Relaxed structures from a DFT study of these cases:
- MoCl5 adsorbed on a full inhibitor layer of acetic acid (bound by AcOH → C2H3O2* + ½ H2; 5.6 per nm²) on bare TiN(100)
- the reaction [C2H3O2]* + MoCl5 → Cl* + [C2H3O2]MoCl4* at a full inhibitor layer of acetic acid (bound by AcOH → C2H3O2* + ½ H2; 5.6 per nm²) on bare TiN(100)
- the reaction MoCl5 → MoCl4* + Cl* at a full inhibitor layer of acetic acid (bound by AcOH → C2H3O2* + ½ H2; 5.6 per nm²) on bare TiN(100)
- MoCl5 adsorbed on a full inhibitor layer of acetic acid (bound by AcOH → C2H3O2* + ½ H2; 5.6 per nm²), less one molecule per cell, on bare TiN(100)

They can include metastable forms and reference structures, such as a clean host or a free molecule. Learned potentials proposed many of the starting structures, and made any amorphous part.

A slab (C18Cl5H27MoN80O18Ti80, net moment 2.8 μB), relaxed in r2SCAN+rVV10 with the first 80 atoms held:
229
Lattice="13.3585 0 0 0 13.3585 0 0 0 25" pbc="T T F"
N 0 0 6
N 6.679 0 6
Ti 4.676 0.668 6
Ti 11.355 0.668 6
N 2.672 1.336 6
N 9.351 1.336 6
Ti 0.668 2.004 6
Ti 7.347 2.004 6
N 5.343 2.672 6
N 12.023 2.672 6
Ti 3.34 3.34 6
Ti 10.019 3.34 6
N 1.336 4.008 6
N 8.015 4.008 6
Ti 6.011 4.676 6
Ti 12.691 4.676 6
N 4.008 5.343 6
N 10.687 5.343 6
Ti 2.004 6.011 6
Ti 8.683 6.011 6
N 0 6.679 6
N 6.679 6.679 6
Ti 4.676 7.347 6
Ti 11.355 7.347 6
N 2.672 8.015 6
N 9.351 8.015 6
Ti 0.668 8.683 6
Ti 7.347 8.683 6
N 5.343 9.351 6
N 12.023 9.351 6
Ti 3.34 10.019 6
Ti 10.019 10.019 6
N 1.336 10.687 6
N 8.015 10.687 6
Ti 6.011 11.355 6
Ti 12.691 11.355 6
N 4.008 12.023 6
N 10.687 12.023 6
Ti 2.004 12.691 6
Ti 8.683 12.691 6
Ti 0 0 8.112
Ti 6.679 0 8.112
N 4.676 0.668 8.112
N 11.355 0.668 8.112
Ti 2.672 1.336 8.112
Ti 9.351 1.336 8.112
N 0.668 2.004 8.112
N 7.347 2.004 8.112
Ti 5.343 2.672 8.112
Ti 12.023 2.672 8.112
N 3.34 3.34 8.112
N 10.019 3.34 8.112
Ti 1.336 4.008 8.112
Ti 8.015 4.008 8.112
N 6.011 4.676 8.112
N 12.691 4.676 8.112
Ti 4.008 5.343 8.112
Ti 10.687 5.343 8.112
N 2.004 6.011 8.112
N 8.683 6.011 8.112
Ti 0 6.679 8.112
Ti 6.679 6.679 8.112
N 4.676 7.347 8.112
N 11.355 7.347 8.112
Ti 2.672 8.015 8.112
Ti 9.351 8.015 8.112
N 0.668 8.683 8.112
N 7.347 8.683 8.112
Ti 5.343 9.351 8.112
Ti 12.023 9.351 8.112
N 3.34 10.019 8.112
N 10.019 10.019 8.112
Ti 1.336 10.687 8.112
Ti 8.015 10.687 8.112
N 6.011 11.355 8.112
N 12.691 11.355 8.112
Ti 4.008 12.023 8.112
Ti 10.687 12.023 8.112
N 2.004 12.691 8.112
N 8.683 12.691 8.112
Ti 4.674 0.672 10.213
Ti 11.356 0.671 10.249
Ti 0.657 2.007 10.234
Ti 7.359 1.998 10.22
N 5.347 2.672 10.244
Ti 3.339 3.346 10.213
Ti 10.027 3.335 10.247
Ti 6.014 4.676 10.207
Ti 12.686 4.671 10.247
Ti 1.999 6.013 10.224
Ti 8.686 5.999 10.224
Ti 11.361 7.341 10.225
Ti 4.666 7.358 10.219
Ti 0.667 8.69 10.222
Ti 7.346 8.674 10.217
Ti 3.342 10.023 10.227
Ti 10.015 10.013 10.217
Ti 6.011 11.352 10.213
Ti 12.689 11.362 10.218
Ti 2.006 12.701 10.22
Ti 8.686 12.685 10.227
N 0 0.003 10.268
N 2.669 1.344 10.255
N 9.357 1.332 10.257
N 12.02 2.671 10.275
N 1.333 4.008 10.264
N 8.019 4.001 10.261
N 4.008 5.349 10.251
N 10.688 5.34 10.273
N 0.001 6.679 10.262
N 6.677 6.678 10.25
N 2.667 8.02 10.259
N 9.352 8.006 10.254
N 5.343 9.352 10.257
N 12.021 9.352 10.255
N 1.339 10.693 10.251
N 8.014 10.682 10.251
N 4.007 12.025 10.253
N 10.686 12.021 10.261
N 6.68 13.356 10.253
N 6.007 4.677 12.229
N 6.009 11.353 12.238
N 12.692 11.356 12.242
N 4.665 0.702 12.273
N 0.66 1.993 12.288
N 7.345 1.979 12.265
N 3.376 3.359 12.269
N 2.019 5.993 12.287
N 8.651 5.99 12.293
N 4.658 7.38 12.281
N 11.38 7.364 12.285
N 7.356 8.646 12.276
N 0.656 8.718 12.286
N 9.991 9.996 12.281
N 2.038 12.715 12.276
N 8.673 12.662 12.322
N 11.361 0.646 12.356
Ti 9.353 1.316 12.362
Ti 2.679 1.359 12.378
Ti 5.353 2.673 12.358
Ti 12.018 2.666 12.408
N 10.009 3.345 12.352
Ti 1.347 4.014 12.389
Ti 8.007 3.998 12.391
N 12.699 4.687 12.359
Ti 4.017 5.348 12.36
Ti 10.681 5.344 12.411
Ti 0.006 6.682 12.386
Ti 6.671 6.671 12.36
Ti 2.667 8.029 12.38
Ti 9.341 8.001 12.371
Ti 5.343 9.36 12.377
Ti 12.019 9.359 12.372
N 3.345 10.027 12.352
Ti 1.342 10.691 12.363
Ti 8.017 10.676 12.366
Ti 4.006 12.037 12.37
Ti 10.685 12.011 12.387
Ti 0.003 13.349 12.404
Ti 6.671 13.347 12.367
O 5.643 2.808 14.347
O 7.733 10.469 14.349
O 1.268 11 14.346
O 6.3 13.21 14.339
O 2.577 1.703 14.375
O 1.64 3.739 14.356
O 7.614 3.87 14.367
O 4.322 5.558 14.362
O 10.521 5.737 14.38
O 6.322 6.574 14.364
O 0.318 6.883 14.369
O 9.48 7.721 14.361
O 2.33 7.875 14.383
O 5.711 9.502 14.384
O 11.854 9.662 14.371
O 10.856 11.669 14.375
O 4.279 12.251 14.374
O 0.284 13.009 14.387
Cl 9.084 1.147 14.769
Cl 12.131 2.665 14.862
C 5.267 6.174 14.94
C 0.941 12.074 14.938
C 5.271 12.798 14.946
C 2.136 2.742 14.96
C 6.635 3.322 14.954
C 10.032 6.746 14.964
C 1.303 7.413 14.964
C 6.758 9.933 14.954
C 11.327 10.652 14.967
C 1.39 12.253 16.346
H 2.161 13.029 16.33
C 2.168 2.784 16.449
C 6.638 3.259 16.444
C 5.104 6.49 16.393
H 4.67 7.493 16.441
C 6.88 9.788 16.438
C 5.224 13 16.427
C 10.083 6.795 16.455
C 1.215 7.532 16.452
C 11.245 10.628 16.458
H 4.76 0.617 16.6
Mo 10.683 1.501 16.552
H 7.454 8.876 16.626
H 7.134 2.328 16.738
H 0.616 8.421 16.67
H 10.191 10.602 16.742
H 1.812 11.33 16.735
H 2.996 2.194 16.838
H 1.231 2.347 16.814
H 5.618 3.248 16.824
H 2.218 3.813 16.798
H 9.205 6.266 16.836
H 10.955 6.261 16.823
H 10.056 7.825 16.802
H 6.23 13.03 16.842
H 7.223 4.071 16.868
H 4.422 5.791 16.872
H 6.068 6.512 16.898
H 0.699 6.669 16.869
H 2.198 7.66 16.895
H 5.904 9.69 16.906
H 11.769 9.769 16.868
H 7.436 10.627 16.855
H 11.637 11.557 16.875
H 4.609 12.241 16.906
H 0.581 12.631 16.97
Cl 9.996 3.507 17.412
Cl 9.296 0.081 17.835
Cl 12.535 1.102 17.931

A slab (C18Cl5H27MoN80O18Ti80, net moment 2.8 μB), relaxed in r2SCAN+rVV10 with the first 80 atoms held:
229
Lattice="13.3585 0 0 0 13.3585 0 0 0 25" pbc="T T F"
N 0 0 6
N 6.679 0 6
Ti 4.676 0.668 6
Ti 11.355 0.668 6
N 2.672 1.336 6
N 9.351 1.336 6
Ti 0.668 2.004 6
Ti 7.347 2.004 6
N 5.343 2.672 6
N 12.023 2.672 6
Ti 3.34 3.34 6
Ti 10.019 3.34 6
N 1.336 4.008 6
N 8.015 4.008 6
Ti 6.011 4.676 6
Ti 12.691 4.676 6
N 4.008 5.343 6
N 10.687 5.343 6
Ti 2.004 6.011 6
Ti 8.683 6.011 6
N 0 6.679 6
N 6.679 6.679 6
Ti 4.676 7.347 6
Ti 11.355 7.347 6
N 2.672 8.015 6
N 9.351 8.015 6
Ti 0.668 8.683 6
Ti 7.347 8.683 6
N 5.343 9.351 6
N 12.023 9.351 6
Ti 3.34 10.019 6
Ti 10.019 10.019 6
N 1.336 10.687 6
N 8.015 10.687 6
Ti 6.011 11.355 6
Ti 12.691 11.355 6
N 4.008 12.023 6
N 10.687 12.023 6
Ti 2.004 12.691 6
Ti 8.683 12.691 6
Ti 0 0 8.112
Ti 6.679 0 8.112
N 4.676 0.668 8.112
N 11.355 0.668 8.112
Ti 2.672 1.336 8.112
Ti 9.351 1.336 8.112
N 0.668 2.004 8.112
N 7.347 2.004 8.112
Ti 5.343 2.672 8.112
Ti 12.023 2.672 8.112
N 3.34 3.34 8.112
N 10.019 3.34 8.112
Ti 1.336 4.008 8.112
Ti 8.015 4.008 8.112
N 6.011 4.676 8.112
N 12.691 4.676 8.112
Ti 4.008 5.343 8.112
Ti 10.687 5.343 8.112
N 2.004 6.011 8.112
N 8.683 6.011 8.112
Ti 0 6.679 8.112
Ti 6.679 6.679 8.112
N 4.676 7.347 8.112
N 11.355 7.347 8.112
Ti 2.672 8.015 8.112
Ti 9.351 8.015 8.112
N 0.668 8.683 8.112
N 7.347 8.683 8.112
Ti 5.343 9.351 8.112
Ti 12.023 9.351 8.112
N 3.34 10.019 8.112
N 10.019 10.019 8.112
Ti 1.336 10.687 8.112
Ti 8.015 10.687 8.112
N 6.011 11.355 8.112
N 12.691 11.355 8.112
Ti 4.008 12.023 8.112
Ti 10.687 12.023 8.112
N 2.004 12.691 8.112
N 8.683 12.691 8.112
Ti 4.674 0.672 10.213
Ti 11.356 0.67 10.249
Ti 0.658 2.008 10.234
Ti 7.359 1.999 10.22
N 5.347 2.672 10.243
Ti 3.338 3.346 10.213
Ti 10.026 3.336 10.247
Ti 6.014 4.676 10.206
Ti 12.686 4.671 10.247
Ti 1.999 6.013 10.224
Ti 8.686 5.999 10.224
Ti 11.361 7.34 10.225
Ti 4.666 7.358 10.219
Ti 0.668 8.69 10.222
Ti 7.346 8.675 10.217
Ti 3.342 10.022 10.227
Ti 10.015 10.013 10.217
Ti 6.011 11.352 10.213
Ti 12.689 11.361 10.218
Ti 2.006 12.7 10.22
Ti 8.686 12.686 10.227
N 0 0.003 10.267
N 2.669 1.344 10.255
N 9.356 1.332 10.256
N 12.02 2.671 10.275
N 1.333 4.009 10.264
N 8.019 4.002 10.261
N 4.007 5.35 10.251
N 10.688 5.34 10.273
N 0.001 6.679 10.262
N 6.677 6.678 10.25
N 2.667 8.019 10.26
N 9.352 8.007 10.254
N 5.343 9.352 10.257
N 12.021 9.351 10.254
N 1.339 10.692 10.253
N 8.014 10.682 10.251
N 4.007 12.025 10.254
N 10.686 12.021 10.262
N 6.68 13.356 10.252
N 6.006 4.678 12.229
N 6.009 11.353 12.237
N 12.692 11.356 12.242
N 4.665 0.702 12.273
N 0.661 1.992 12.287
N 7.345 1.98 12.263
N 3.376 3.359 12.269
N 2.019 5.992 12.288
N 8.651 5.99 12.293
N 4.658 7.38 12.281
N 11.379 7.364 12.285
N 7.356 8.646 12.276
N 0.657 8.719 12.286
N 9.991 9.996 12.282
N 2.038 12.715 12.277
N 8.673 12.662 12.322
N 11.36 0.646 12.355
Ti 9.352 1.317 12.361
Ti 2.679 1.359 12.377
Ti 5.352 2.674 12.357
Ti 12.017 2.665 12.407
N 10.009 3.346 12.351
Ti 1.347 4.013 12.389
Ti 8.006 3.998 12.39
N 12.698 4.686 12.361
Ti 4.016 5.349 12.361
Ti 10.681 5.344 12.41
Ti 0.006 6.681 12.384
Ti 6.671 6.671 12.359
Ti 2.667 8.029 12.383
Ti 9.341 8.001 12.371
Ti 5.343 9.359 12.378
Ti 12.019 9.358 12.371
N 3.345 10.027 12.353
Ti 1.341 10.691 12.365
Ti 8.017 10.676 12.366
Ti 4.007 12.037 12.37
Ti 10.685 12.01 12.39
Ti 0.002 13.349 12.401
Ti 6.672 13.348 12.365
O 5.643 2.808 14.347
O 7.734 10.469 14.348
O 6.305 13.21 14.337
O 2.577 1.701 14.375
O 1.637 3.735 14.356
O 7.612 3.874 14.366
O 4.323 5.559 14.363
O 10.518 5.732 14.381
O 6.323 6.575 14.364
O 0.312 6.89 14.371
O 9.479 7.717 14.362
O 2.326 7.878 14.383
O 5.713 9.499 14.385
O 11.86 9.662 14.366
O 1.269 11.007 14.351
O 10.866 11.669 14.379
O 4.284 12.249 14.376
O 0.283 13.016 14.384
Cl 9.077 1.16 14.765
Cl 12.134 2.65 14.862
C 5.269 6.173 14.94
C 0.952 12.089 14.936
C 5.278 12.794 14.946
C 2.132 2.738 14.961
C 6.635 3.322 14.953
C 10.024 6.738 14.965
C 1.293 7.427 14.964
C 6.761 9.928 14.953
C 11.352 10.657 14.968
C 1.436 12.295 16.328
H 2.28 12.986 16.252
C 2.156 2.776 16.45
C 6.642 3.254 16.443
C 5.109 6.485 16.394
H 4.645 7.475 16.446
C 1.21 7.577 16.449
C 6.891 9.774 16.436
C 5.24 12.987 16.429
Mo 10.692 1.472 16.545
C 10.058 6.777 16.457
C 11.33 10.653 16.461
H 4.771 0.6 16.612
H 7.467 8.86 16.613
H 7.153 2.329 16.731
H 0.936 8.615 16.657
H 2.972 2.174 16.843
H 1.211 2.352 16.809
H 5.624 3.228 16.828
H 2.217 3.804 16.801
H 9.174 6.248 16.824
H 10.924 6.238 16.832
H 10.029 7.805 16.811
H 10.303 10.791 16.803
H 1.782 11.359 16.761
H 11.88 11.518 16.84
H 6.25 13.021 16.836
H 7.219 4.071 16.869
H 4.45 5.767 16.877
H 6.074 6.534 16.894
H 0.451 6.917 16.863
H 2.18 7.393 16.906
H 5.917 9.671 16.909
H 11.755 9.734 16.856
H 7.45 10.609 16.855
H 4.635 12.221 16.908
H 0.679 12.781 16.942
Cl 9.996 3.475 17.413
Cl 9.306 0.034 17.807
Cl 12.533 1.091 17.95
